Relaxed surfaces of ZrTiC2 (R-3m)

Miller indices refer to the conventional cell with roughly a = 3.2 Å, c = 15.5 Å. A slab's termination, or an adsorbate's site, needn't be the most stable one. Unless it was free, the lattice is the bulk crystal's, which may come from another functional.

A (10-14) slab (14 C, 7 Ti and 7 Zr atoms), relaxed in PBEsol:
28
Lattice="3.1817 0 0 0 6.3394 0 0 0 28.5718" pbc="T T F"
C 0 3.23 7.512
Zr 1.591 1.546 7.565
C 0 6.235 7.57
Ti 1.591 4.749 7.696
C 1.591 1.495 9.798
Zr 0 3.135 9.815
C 1.591 4.805 9.754
Ti 0 6.329 9.811
C 0 0.06 11.978
Ti 1.591 1.572 12.042
C 0 3.09 12.082
Zr 1.591 4.743 12.051
C 1.591 1.653 14.228
Zr 0 0 14.286
Ti 0 3.17 14.286
C 1.591 4.686 14.344
Zr 1.591 1.596 16.521
C 0 3.25 16.49
Ti 1.591 4.767 16.53
C 0 6.279 16.594
Ti 0 0.01 18.761
C 1.591 1.535 18.818
Zr 0 3.204 18.757
C 1.591 4.844 18.774
Ti 1.591 1.59 20.876
C 0 0.104 21.002
Zr 1.591 4.794 21.007
C 0 3.109 21.06
